Relaxed structures from a DFT study of N at the Σ5 (210)[001] symmetric tilt grain boundary in bcc Mo

They can include metastable forms and reference structures, such as a clean host or a free molecule. Learned potentials proposed many of the starting structures, and made any amorphous part.

A slab (Mo146N), relaxed in r2SCAN with the first 21 atoms held:
147
Lattice="12.6031 0 0 0 7.0453 0 0 0 38.36" pbc="T T F"
Mo 2.376 6.385 17.696
Mo 5.518 6.445 17.735
Mo 8.611 6.407 17.716
Mo 11.773 6.369 17.674
Mo 0.765 4.234 18.107
Mo 3.894 4.19 18.112
Mo 7.087 4.167 18.13
Mo 10.257 4.192 18.113
Mo 11.947 1.785 18.876
Mo 1.913 1.766 19.008
Mo 9.458 1.677 19.153
Mo 4.397 1.759 19.28
Mo 6.964 1.787 19.431
Mo 2.398 4.194 20.187
Mo 5.528 4.236 20.19
Mo 8.638 4.195 20.188
Mo 11.805 4.174 20.171
Mo 0.776 6.447 20.563
Mo 3.915 6.391 20.597
Mo 7.118 6.372 20.633
Mo 10.282 6.41 20.575
N 2.354 2.095 6.154
Mo 5.491 4.878 6.483
Mo 8.656 4.863 6.494
Mo 3.926 2.866 7.011
Mo 0.805 2.784 7.075
Mo 7.042 2.871 7.059
Mo 10.172 2.873 7.111
Mo 2.35 0.673 7.688
Mo 5.488 0.79 7.742
Mo 8.642 0.786 7.702
Mo 11.819 0.789 7.734
Mo 3.95 5.628 8.328
Mo 7.071 5.632 8.32
Mo 10.189 5.658 8.334
Mo 0.756 5.681 8.394
Mo 2.337 3.548 9.072
Mo 5.515 3.537 9.141
Mo 8.642 3.523 9.108
Mo 11.771 3.574 9.064
Mo 0.76 1.421 9.761
Mo 3.908 1.412 9.75
Mo 7.066 1.394 9.773
Mo 10.237 1.408 9.761
Mo 2.336 6.343 10.462
Mo 5.481 6.346 10.512
Mo 8.659 6.342 10.495
Mo 11.812 6.347 10.463
Mo 0.765 4.239 11.184
Mo 3.918 4.245 11.193
Mo 7.066 4.24 11.21
Mo 10.232 4.237 11.176
Mo 2.349 2.119 11.885
Mo 5.499 2.121 11.922
Mo 8.639 2.122 11.911
Mo 11.794 2.121 11.89
Mo 0.772 0.014 12.57
Mo 3.923 0.018 12.599
Mo 7.065 0.021 12.623
Mo 10.21 0.014 12.585
Mo 5.495 4.947 13.33
Mo 2.35 4.958 13.304
Mo 8.64 4.954 13.331
Mo 11.799 4.958 13.296
Mo 3.92 2.848 13.996
Mo 7.067 2.846 14.023
Mo 0.77 2.85 13.958
Mo 10.216 2.85 13.974
Mo 2.353 0.705 14.714
Mo 5.498 0.705 14.737
Mo 8.634 0.705 14.73
Mo 11.794 0.707 14.699
Mo 0.769 5.671 15.409
Mo 3.925 5.677 15.438
Mo 10.213 5.671 15.425
Mo 7.068 5.68 15.468
Mo 5.487 3.541 16.113
Mo 8.661 3.543 16.109
Mo 11.808 3.548 16.072
Mo 2.324 3.552 16.084
Mo 0.764 1.404 16.665
Mo 10.241 1.409 16.698
Mo 3.875 1.418 16.769
Mo 7.084 1.428 16.86
Mo 11.807 1.435 21.444
Mo 2.417 1.422 21.523
Mo 5.529 1.409 21.633
Mo 8.655 1.413 21.605
Mo 0.802 3.542 22.18
Mo 7.088 3.549 22.225
Mo 3.968 3.557 22.212
Mo 10.234 3.551 22.195
Mo 11.829 5.686 22.835
Mo 2.368 5.682 22.859
Mo 5.521 5.676 22.888
Mo 8.68 5.678 22.877
Mo 0.795 0.71 23.564
Mo 3.939 0.712 23.582
Mo 7.102 0.714 23.604
Mo 10.263 0.709 23.569
Mo 2.37 2.854 24.297
Mo 5.522 2.862 24.341
Mo 8.68 2.858 24.326
Mo 11.828 2.853 24.279
Mo 0.795 4.946 24.959
Mo 3.942 4.963 24.992
Mo 7.102 4.961 24.993
Mo 10.258 4.957 24.981
Mo 2.364 0.028 25.695
Mo 5.521 0.025 25.722
Mo 8.683 0.024 25.715
Mo 11.832 0.028 25.681
Mo 0.797 2.133 26.387
Mo 3.942 2.122 26.401
Mo 7.101 2.131 26.417
Mo 10.257 2.122 26.395
Mo 2.371 4.253 27.1
Mo 5.529 4.253 27.125
Mo 8.672 4.252 27.119
Mo 11.826 4.251 27.092
Mo 0.796 6.346 27.771
Mo 7.101 6.344 27.824
Mo 10.242 6.349 27.822
Mo 3.958 6.35 27.829
Mo 2.376 1.407 28.537
Mo 5.536 1.424 28.535
Mo 8.666 1.423 28.53
Mo 11.823 1.406 28.532
Mo 0.798 3.531 29.183
Mo 3.951 3.525 29.198
Mo 10.248 3.525 29.193
Mo 7.1 3.567 29.247
Mo 2.379 5.654 29.972
Mo 5.527 5.697 29.958
Mo 8.673 5.696 29.954
Mo 11.82 5.652 29.968
Mo 0.798 0.769 30.572
Mo 3.968 0.803 30.61
Mo 7.1 0.765 30.575
Mo 10.231 0.802 30.605
Mo 5.474 2.872 31.193
Mo 8.726 2.871 31.19
Mo 2.352 2.882 31.273
Mo 11.847 2.88 31.27
Mo 3.91 4.891 31.801
Mo 10.29 4.892 31.797
Mo 0.795 4.775 31.854

A slab (Mo146N), relaxed in r2SCAN with the first 21 atoms held:
147
Lattice="12.6031 0 0 0 7.0453 0 0 0 38.36" pbc="T T F"
Mo 2.376 6.385 17.696
Mo 5.518 6.445 17.735
Mo 8.611 6.407 17.716
Mo 11.773 6.369 17.674
Mo 0.765 4.234 18.107
Mo 3.894 4.19 18.112
Mo 7.087 4.167 18.13
Mo 10.257 4.192 18.113
Mo 11.947 1.785 18.876
Mo 1.913 1.766 19.008
Mo 9.458 1.677 19.153
Mo 4.397 1.759 19.28
Mo 6.964 1.787 19.431
Mo 2.398 4.194 20.187
Mo 5.528 4.236 20.19
Mo 8.638 4.195 20.188
Mo 11.805 4.174 20.171
Mo 0.776 6.447 20.563
Mo 3.915 6.391 20.597
Mo 7.118 6.372 20.633
Mo 10.282 6.41 20.575
Mo 5.481 4.862 6.5
Mo 8.65 4.859 6.497
Mo 0.768 2.691 7.139
Mo 3.972 2.864 7.113
Mo 7.067 2.868 7.06
Mo 10.162 2.866 7.109
Mo 2.329 0.791 7.702
Mo 5.486 0.785 7.721
Mo 8.65 0.784 7.716
Mo 11.809 0.792 7.699
Mo 7.067 5.637 8.32
Mo 3.933 5.656 8.335
Mo 10.203 5.658 8.33
Mo 0.767 5.749 8.42
Mo 2.341 3.552 9.048
Mo 11.796 3.553 9.044
Mo 5.494 3.529 9.12
Mo 8.642 3.529 9.116
Mo 0.767 1.427 9.794
Mo 3.904 1.415 9.778
Mo 7.067 1.397 9.782
Mo 10.232 1.416 9.771
Mo 2.331 6.348 10.459
Mo 5.479 6.349 10.503
Mo 8.656 6.349 10.497
Mo 11.806 6.349 10.455
Mo 0.767 4.239 11.176
Mo 3.912 4.247 11.189
Mo 7.067 4.249 11.216
Mo 10.224 4.248 11.18
Mo 2.347 2.128 11.891
Mo 5.497 2.128 11.915
Mo 8.637 2.127 11.91
Mo 11.792 2.127 11.886
Mo 0.77 0.017 12.575
Mo 3.926 0.02 12.604
Mo 7.066 0.026 12.628
Mo 10.208 0.019 12.59
Mo 2.347 4.963 13.306
Mo 5.496 4.953 13.329
Mo 8.637 4.954 13.322
Mo 11.793 4.963 13.296
Mo 7.067 2.85 14.027
Mo 0.768 2.857 13.96
Mo 3.921 2.854 13.999
Mo 10.214 2.856 13.978
Mo 2.351 0.713 14.714
Mo 5.496 0.71 14.736
Mo 8.633 0.707 14.725
Mo 11.792 0.712 14.699
Mo 0.769 5.675 15.411
Mo 3.923 5.681 15.441
Mo 10.214 5.675 15.427
Mo 7.065 5.685 15.47
Mo 5.485 3.544 16.111
Mo 8.659 3.546 16.102
Mo 2.324 3.555 16.086
Mo 11.808 3.55 16.071
Mo 0.764 1.406 16.666
Mo 10.239 1.411 16.7
Mo 3.874 1.421 16.77
Mo 7.082 1.432 16.866
Mo 11.808 1.436 21.443
Mo 2.417 1.422 21.519
Mo 5.527 1.409 21.634
Mo 8.656 1.412 21.604
Mo 0.803 3.544 22.184
Mo 7.088 3.549 22.227
Mo 3.967 3.555 22.214
Mo 10.235 3.552 22.195
Mo 11.829 5.687 22.832
Mo 2.369 5.684 22.858
Mo 5.521 5.675 22.887
Mo 8.68 5.676 22.879
Mo 0.794 0.712 23.567
Mo 3.939 0.712 23.587
Mo 7.101 0.713 23.603
Mo 10.262 0.711 23.571
Mo 2.368 2.856 24.292
Mo 5.522 2.861 24.343
Mo 8.678 2.854 24.324
Mo 11.825 2.855 24.278
Mo 0.793 4.95 24.963
Mo 3.941 4.961 24.996
Mo 7.099 4.96 24.994
Mo 10.257 4.96 24.98
Mo 2.366 0.029 25.695
Mo 5.522 0.023 25.72
Mo 8.682 0.028 25.717
Mo 11.836 0.03 25.672
Mo 0.798 2.139 26.39
Mo 3.945 2.122 26.409
Mo 7.098 2.13 26.415
Mo 10.26 2.131 26.398
Mo 5.525 4.249 27.129
Mo 8.672 4.244 27.105
Mo 2.372 4.252 27.105
Mo 11.827 4.26 27.09
Mo 3.953 6.347 27.836
Mo 0.796 6.354 27.778
Mo 7.075 6.361 27.822
Mo 10.25 6.363 27.816
Mo 2.373 1.411 28.544
Mo 5.519 1.419 28.536
Mo 8.666 1.42 28.546
Mo 11.836 1.422 28.516
Mo 0.805 3.54 29.187
Mo 3.946 3.524 29.209
Mo 7.079 3.527 29.247
Mo 10.269 3.534 29.206
Mo 8.644 5.631 29.841
Mo 2.379 5.658 29.99
Mo 5.523 5.694 29.967
Mo 11.816 5.677 29.968
Mo 0.783 0.807 30.569
Mo 3.997 0.808 30.608
Mo 7.192 0.655 30.728
Mo 10.211 0.809 30.657
Mo 5.476 2.858 31.202
Mo 8.76 3.005 31.186
Mo 2.347 2.896 31.279
Mo 11.859 2.892 31.265
N 8.806 6.754 31.645
Mo 3.918 4.909 31.802
Mo 10.116 5.116 31.792
Mo 0.754 4.803 31.855

A slab (Mo146N), relaxed in r2SCAN with the first 21 atoms held:
147
Lattice="12.6031 0 0 0 7.0453 0 0 0 38.36" pbc="T T F"
Mo 2.376 6.385 17.696
Mo 5.518 6.445 17.735
Mo 8.611 6.407 17.716
Mo 11.773 6.369 17.674
Mo 0.765 4.234 18.107
Mo 3.894 4.19 18.112
Mo 7.087 4.167 18.13
Mo 10.257 4.192 18.113
Mo 11.947 1.785 18.876
Mo 1.913 1.766 19.008
Mo 9.458 1.677 19.153
Mo 4.397 1.759 19.28
Mo 6.964 1.787 19.431
Mo 2.398 4.194 20.187
Mo 5.528 4.236 20.19
Mo 8.638 4.195 20.188
Mo 11.805 4.174 20.171
Mo 0.776 6.447 20.563
Mo 3.915 6.391 20.597
Mo 7.118 6.372 20.633
Mo 10.282 6.41 20.575
Mo 5.482 4.863 6.501
Mo 8.651 4.861 6.497
Mo 0.768 2.693 7.139
Mo 3.972 2.865 7.113
Mo 7.067 2.87 7.06
Mo 10.162 2.868 7.109
Mo 2.329 0.792 7.703
Mo 5.486 0.787 7.721
Mo 8.65 0.786 7.717
Mo 11.809 0.794 7.7
Mo 7.067 5.638 8.32
Mo 3.933 5.657 8.335
Mo 10.203 5.659 8.33
Mo 0.767 5.75 8.42
Mo 2.341 3.553 9.048
Mo 11.796 3.554 9.044
Mo 5.494 3.53 9.12
Mo 8.642 3.53 9.116
Mo 0.768 1.428 9.794
Mo 3.904 1.416 9.778
Mo 7.067 1.398 9.782
Mo 10.232 1.417 9.771
Mo 2.332 6.349 10.46
Mo 5.479 6.35 10.503
Mo 8.656 6.35 10.497
Mo 11.806 6.35 10.455
Mo 0.767 4.24 11.176
Mo 3.912 4.248 11.189
Mo 10.225 4.249 11.18
Mo 7.067 4.25 11.216
Mo 2.347 2.128 11.891
Mo 5.497 2.128 11.915
Mo 8.637 2.128 11.91
Mo 11.792 2.127 11.886
Mo 0.77 0.018 12.575
Mo 3.926 0.021 12.604
Mo 7.066 0.027 12.629
Mo 10.209 0.02 12.59
Mo 2.347 4.964 13.306
Mo 5.496 4.954 13.329
Mo 8.637 4.955 13.322
Mo 11.793 4.964 13.296
Mo 0.768 2.857 13.96
Mo 3.921 2.855 13.999
Mo 7.067 2.85 14.027
Mo 10.214 2.857 13.978
Mo 2.351 0.713 14.714
Mo 5.496 0.711 14.736
Mo 8.633 0.708 14.724
Mo 11.792 0.712 14.699
Mo 0.769 5.675 15.411
Mo 3.923 5.681 15.441
Mo 10.214 5.675 15.427
Mo 7.065 5.685 15.47
Mo 5.486 3.545 16.111
Mo 8.659 3.546 16.103
Mo 2.324 3.555 16.086
Mo 11.808 3.551 16.071
Mo 0.764 1.406 16.666
Mo 10.239 1.411 16.7
Mo 3.874 1.421 16.77
Mo 7.082 1.432 16.865
Mo 11.808 1.436 21.442
Mo 2.419 1.425 21.524
Mo 5.528 1.409 21.631
Mo 8.655 1.416 21.606
Mo 0.803 3.544 22.18
Mo 3.968 3.559 22.216
Mo 7.087 3.552 22.229
Mo 10.233 3.553 22.196
Mo 11.829 5.688 22.836
Mo 2.369 5.684 22.855
Mo 5.523 5.68 22.887
Mo 8.678 5.679 22.875
Mo 0.796 0.714 23.563
Mo 3.941 0.716 23.584
Mo 7.101 0.718 23.608
Mo 10.261 0.712 23.568
Mo 2.37 2.858 24.297
Mo 5.523 2.864 24.34
Mo 8.678 2.861 24.33
Mo 11.827 2.852 24.275
Mo 0.795 4.952 24.956
Mo 3.943 4.967 24.997
Mo 7.103 4.965 24.998
Mo 10.256 4.961 24.977
Mo 2.367 0.029 25.686
Mo 5.521 0.027 25.726
Mo 8.68 0.022 25.711
Mo 11.831 0.036 25.679
Mo 0.8 2.146 26.386
Mo 3.945 2.128 26.404
Mo 7.099 2.137 26.426
Mo 10.253 2.132 26.394
Mo 11.821 4.243 27.073
Mo 2.374 4.257 27.098
Mo 5.53 4.253 27.135
Mo 8.67 4.253 27.126
Mo 7.094 6.347 27.834
Mo 0.815 6.37 27.757
Mo 3.964 6.359 27.838
Mo 10.222 6.368 27.802
Mo 2.381 1.417 28.526
Mo 5.537 1.429 28.549
Mo 8.664 1.423 28.533
Mo 11.822 1.416 28.55
Mo 0.822 3.526 29.196
Mo 3.958 3.525 29.199
Mo 10.219 3.507 29.212
Mo 7.092 3.571 29.276
Mo 11.82 5.623 29.802
Mo 8.674 5.702 29.947
Mo 2.383 5.671 29.958
Mo 5.531 5.695 29.973
Mo 3.935 0.829 30.614
Mo 7.121 0.782 30.573
Mo 0.733 0.732 30.682
Mo 10.322 0.779 30.716
Mo 8.731 2.845 31.221
Mo 5.454 2.872 31.213
Mo 2.33 2.88 31.258
Mo 11.852 3.009 31.265
N 11.838 6.633 31.705
Mo 3.857 4.878 31.81
Mo 10.374 5.026 31.777
Mo 0.721 5.064 31.814

A slab (Mo146N), relaxed in r2SCAN with the first 21 atoms held:
147
Lattice="12.6031 0 0 0 7.0453 0 0 0 38.36" pbc="T T F"
Mo 2.376 6.385 17.696
Mo 5.518 6.445 17.735
Mo 8.611 6.407 17.716
Mo 11.773 6.369 17.674
Mo 0.765 4.234 18.107
Mo 3.894 4.19 18.112
Mo 7.087 4.167 18.13
Mo 10.257 4.192 18.113
Mo 11.947 1.785 18.876
Mo 1.913 1.766 19.008
Mo 9.458 1.677 19.153
Mo 4.397 1.759 19.28
Mo 6.964 1.787 19.431
Mo 2.398 4.194 20.187
Mo 5.528 4.236 20.19
Mo 8.638 4.195 20.188
Mo 11.805 4.174 20.171
Mo 0.776 6.447 20.563
Mo 3.915 6.391 20.597
Mo 7.118 6.372 20.633
Mo 10.282 6.41 20.575
Mo 5.481 4.864 6.501
Mo 8.651 4.862 6.497
Mo 0.768 2.694 7.139
Mo 3.972 2.866 7.113
Mo 7.067 2.871 7.06
Mo 10.162 2.869 7.109
Mo 2.329 0.793 7.702
Mo 5.486 0.788 7.721
Mo 8.65 0.787 7.716
Mo 11.809 0.794 7.7
Mo 7.067 5.639 8.32
Mo 3.933 5.658 8.335
Mo 10.203 5.66 8.33
Mo 0.767 5.751 8.42
Mo 2.341 3.554 9.048
Mo 11.796 3.555 9.044
Mo 5.494 3.531 9.12
Mo 8.642 3.531 9.116
Mo 0.767 1.429 9.794
Mo 3.904 1.417 9.778
Mo 7.067 1.399 9.782
Mo 10.232 1.418 9.771
Mo 2.331 6.35 10.46
Mo 5.479 6.351 10.503
Mo 8.656 6.351 10.498
Mo 11.806 6.351 10.455
Mo 0.767 4.241 11.177
Mo 3.912 4.249 11.189
Mo 10.224 4.25 11.18
Mo 7.067 4.251 11.216
Mo 2.347 2.129 11.891
Mo 5.497 2.13 11.915
Mo 8.637 2.129 11.91
Mo 11.792 2.128 11.886
Mo 0.77 0.018 12.575
Mo 3.926 0.022 12.604
Mo 7.065 0.027 12.628
Mo 10.208 0.021 12.59
Mo 2.347 4.964 13.306
Mo 5.496 4.955 13.329
Mo 8.637 4.956 13.322
Mo 11.793 4.965 13.296
Mo 0.768 2.858 13.961
Mo 3.921 2.856 13.999
Mo 7.067 2.851 14.026
Mo 10.214 2.857 13.978
Mo 2.351 0.714 14.714
Mo 5.496 0.712 14.736
Mo 8.633 0.709 14.724
Mo 11.792 0.713 14.699
Mo 0.769 5.676 15.411
Mo 3.923 5.682 15.441
Mo 10.214 5.676 15.427
Mo 7.065 5.686 15.47
Mo 5.485 3.546 16.112
Mo 8.66 3.548 16.103
Mo 2.324 3.555 16.086
Mo 11.808 3.551 16.072
Mo 0.764 1.406 16.667
Mo 10.239 1.412 16.7
Mo 3.874 1.421 16.77
Mo 7.081 1.432 16.866
Mo 11.807 1.434 21.447
Mo 2.418 1.422 21.526
Mo 5.529 1.409 21.635
Mo 8.654 1.415 21.607
Mo 0.802 3.541 22.173
Mo 3.967 3.557 22.212
Mo 7.088 3.552 22.228
Mo 10.234 3.552 22.195
Mo 11.83 5.685 22.837
Mo 2.366 5.682 22.86
Mo 5.52 5.677 22.89
Mo 8.681 5.679 22.879
Mo 0.795 0.714 23.557
Mo 3.94 0.713 23.581
Mo 7.102 0.714 23.605
Mo 10.262 0.71 23.568
Mo 2.37 2.856 24.299
Mo 5.524 2.862 24.343
Mo 8.678 2.858 24.329
Mo 11.827 2.854 24.282
Mo 0.795 4.953 24.949
Mo 3.946 4.965 24.993
Mo 7.101 4.964 24.997
Mo 10.254 4.96 24.982
Mo 2.364 0.03 25.698
Mo 5.524 0.031 25.728
Mo 8.68 0.03 25.721
Mo 11.831 0.029 25.684
Mo 0.796 2.136 26.383
Mo 3.941 2.127 26.395
Mo 7.101 2.133 26.424
Mo 10.257 2.126 26.388
Mo 11.824 4.249 27.096
Mo 2.374 4.25 27.104
Mo 5.523 4.261 27.119
Mo 8.678 4.26 27.113
Mo 0.796 6.348 27.772
Mo 3.96 6.359 27.821
Mo 7.101 6.351 27.833
Mo 10.239 6.357 27.814
Mo 2.375 1.412 28.545
Mo 11.823 1.411 28.539
Mo 5.528 1.436 28.566
Mo 8.673 1.436 28.561
Mo 0.798 3.536 29.184
Mo 3.929 3.552 29.173
Mo 7.1 3.576 29.222
Mo 10.27 3.551 29.168
Mo 2.37 5.656 29.97
Mo 5.505 5.667 29.961
Mo 8.694 5.666 29.957
Mo 11.828 5.655 29.966
Mo 7.099 0.688 30.618
Mo 0.797 0.782 30.583
Mo 3.97 0.818 30.58
Mo 10.228 0.818 30.576
Mo 2.381 2.897 31.267
Mo 5.527 2.885 31.294
Mo 8.673 2.884 31.292
Mo 11.816 2.894 31.263
Mo 0.795 4.78 31.849
Mo 3.9 4.919 31.817
Mo 10.3 4.922 31.812
N 7.101 2.129 32.144
